Relaxed surfaces of NiMn2HgO6 (C2/m)

Miller indices refer to the conventional cell with roughly a = 5.0 Å, b = 8.7 Å, c = 6.2 Å, beta = 103.6°. A slab's termination, or an adsorbate's site, needn't be the most stable one. Unless it was free, the lattice is the bulk crystal's, which may come from another functional.

A (001) slab (4 Hg, 8 Mn, 4 Ni and 24 O atoms, net moment 20 μB), relaxed in r2SCAN+U:
40
Lattice="5.0227 0 0 0 8.7463 0 0 0 26.0552" pbc="T T F"
Hg 1.703 0 7.236
O 3.127 0 9.091
O 0.786 1.53 9.129
O 0.612 4.373 9.093
O 0.786 7.216 9.129
O 3.234 2.941 9.156
O 3.234 5.805 9.156
Mn 4.935 2.915 10.044
Mn 4.935 5.831 10.044
Ni 4.899 0 10.126
Mn 2.435 1.53 10.1
Ni 2.378 4.373 10.077
Mn 2.435 7.217 10.1
O 1.563 2.939 11.041
O 1.563 5.808 11.041
O 4.03 1.558 11.072
O 4.2 4.373 11.141
O 4.03 7.189 11.072
O 1.712 0 11.15
Hg 2.475 0 13.023
Hg 4.901 4.373 13.032
O 3.176 0 14.914
O 0.641 4.373 14.905
O 0.791 1.434 15.014
O 3.346 2.816 14.983
O 3.346 5.931 14.983
O 0.791 7.312 15.014
Ni 2.477 4.373 15.929
Ni 4.998 0 15.978
Mn 2.441 1.458 16.012
Mn 4.941 2.844 15.955
Mn 4.941 5.903 15.955
Mn 2.441 7.289 16.012
O 4.142 1.432 16.899
O 1.568 2.843 16.926
O 1.568 5.904 16.926
O 4.142 7.315 16.899
O 1.741 0 16.962
O 4.249 4.373 16.965
Hg 0.651 4.373 18.819

A (001) slab (8 Hg, 16 Mn, 8 Ni and 48 O atoms, net moment 36 μB), relaxed in r2SCAN+U:
80
Lattice="10.0454 0 0 5.0227 8.7463 0 0 0 26.0552" pbc="T T F"
Hg 3.198 0.009 7.158
Hg 10.811 8.738 7.159
O 6.892 0.053 9.033
O 9.459 4.375 9.034
O 11.784 5.954 9.046
O 6.962 8.727 8.962
O 4.269 1.548 9.11
O 9.306 1.459 9.088
O 1.757 2.827 9.058
O 6.808 2.97 9.106
O 4.413 4.412 9.082
O 6.826 5.824 9.12
O 9.28 7.236 9.116
O 4.293 7.328 9.086
Ni 0.113 0.018 10.003
Mn 2.62 1.524 10.029
Mn 7.614 1.564 10.028
Mn 5.102 2.945 10.049
Mn 10.159 2.896 9.952
Ni 2.645 4.393 10.007
Ni 7.679 4.393 10.024
Mn 10.171 5.846 9.994
Mn 5.09 5.886 10.009
Mn 7.643 7.226 10.036
Mn 12.637 7.261 10.029
Ni 5.151 0.023 10.194
O 0.94 1.439 10.957
O 3.489 2.832 11.049
O 8.495 2.952 10.963
O 8.478 5.824 11.003
O 3.508 5.964 11.012
O 5.975 7.344 10.954
O 8.339 0.055 11.067
O 6.055 1.605 11.054
O 5.828 4.434 11.112
O 10.893 4.351 11.061
O 11.064 7.183 11.056
O 8.335 8.73 11.115
Hg 7.615 0.023 12.948
Hg 10.168 4.398 12.95
Hg 2.546 0.026 12.988
Hg 5.099 4.401 12.989
O 9.402 4.44 14.823
O 11.908 8.736 14.825
O 1.821 0.072 14.877
O 9.225 1.592 14.889
O 6.659 2.819 14.884
O 4.375 4.369 14.871
O 6.673 5.987 14.881
O 4.184 7.206 14.925
O 9.259 7.346 14.934
O 4.219 1.471 14.975
O 1.729 2.984 14.981
O 11.762 5.826 14.984
Ni 7.563 4.401 15.744
Ni 0.024 0.031 15.93
Ni 5.035 0.031 15.914
Mn 7.612 1.479 15.889
Mn 5.1 2.859 15.909
Mn 10.093 2.9 15.908
Ni 2.556 4.405 15.935
Mn 5.099 5.909 15.909
Mn 10.094 5.944 15.902
Mn 7.566 7.324 15.943
Mn 12.646 7.284 15.928
Mn 2.555 1.528 15.985
O 5.906 1.454 16.832
O 8.445 2.876 16.828
O 8.456 5.934 16.822
O 10.91 7.346 16.818
O 3.255 0.049 16.904
O 8.301 0.012 16.856
O 10.956 1.597 16.88
O 3.408 2.964 16.85
O 5.822 4.371 16.905
O 3.399 5.842 16.852
O 5.953 7.216 16.891
O 10.774 4.443 16.975
Hg 6.926 4.432 18.779
Hg 9.516 4.415 18.779
